Triclinic TaS2IBr from first principles

TaS2IBr was modelled from NbSe2IBr (P-1; itself a constructed crystal) by replacing Se by S, then replacing Nb by Ta.

How was it computed?
Our DFT code relaxed the cell in r2SCAN+D3(BJ), with our DFT code's soft PAW datasets, plane waves to 500 eV, Gaussian smearing of 0.02 eV. That geometry also served for the hybrid DD-PBE0+SOC (our DFT code). A copy was also relaxed with the hybrid HSE06+D3 (VASP) and rVV10 (our DFT code).

Computing times, on virtual CPUs of a shared Intel Xeon server
Method | k-points | One run
r2SCAN+D3(BJ) (our DFT code) | 4×5×4 | 4 min on 1 CPU
rVV10 (our DFT code) | 4×5×4 | 2.3 min on 1 CPU
r2SCAN+D3(BJ)-ATM (our DFT code) | 4×5×4 | 2.4 min on 1 CPU
HSE06+D3 (VASP) | 2×2×2 | not given
DD-PBE0+SOC (our DFT code) | 2×3×2 | 6.9 min on 2 CPUs
One run is the wall time to compute the 10-atom cell from scratch, at fixed geometry with those k-points, plus any analysis of its bands, orbitals and charges, which differs between methods. One run of DD-PBE0+SOC (our DFT code) leaves out the run for its permittivity. Semilocal runs correct the energies, forces and stresses of HSE06+D3 (VASP) for a coarse k-mesh, and a single run's time leaves them out.

The formation energy's elemental references include the Br2 molecule, the I2 molecule and the S8 molecule. HSE06+D3 (VASP): In tests on layered crystals, this functional mostly had a layer's own lattice within 1%, but put the layers 2 to 3% too far apart. DD-PBE0 is a dielectric-dependent global hybrid on PBE, whose share of exact exchange is 1/ε∞. By the cell's electronic permittivity in r2SCAN, 1/ε∞ is 18.3%. The HSE06+D3 k-mesh is coarse, which can put its gap about 0.1 eV off.

Where are the atoms?
The crystal is triclinic, P-1 (No. 2), with a = 6.591 Å, b = 6.785 Å, c = 7.682 Å, α = 113.9°, β = 92.2°, γ = 118.3°. Its sites are S 2i (0.077, 0.658, 0.303), 2i (0.777, 0.311, 0.128); Br 2i (0.406, 0.251, 0.776); Ta 2i (0.871, 0.618, 0.001); I 2i (0.204, 0.173, 0.250).

What does the calculation predict?
Property | Method and value
Band gap (eV) | r2SCAN+D3(BJ) gives 1.63, HSE06+D3 gives 2.39, rVV10 gives 1.25, DD-PBE0+SOC gives 2.51
Formation energy (eV/atom) | r2SCAN+D3(BJ) gives −0.994, rVV10 gives −0.927
Volume per atom (Å³) | r2SCAN+D3(BJ) gives 26.52, HSE06+D3 gives 27.01, rVV10 gives 26.93
Bulk modulus (GPa) | rVV10 gives 26
Harmonic-mean electron mass (m_e) | r2SCAN+D3(BJ) gives 1.202
Shear modulus (GPa) | rVV10 gives 13

In r2SCAN+D3(BJ) the gap is nearly direct; the valence edge is mainly Ta d; the conduction edge is mainly Ta d and S p.

What is known of its stability?
At 0 K, r2SCAN+D3(BJ) finds no imaginary vibration at the zone centre.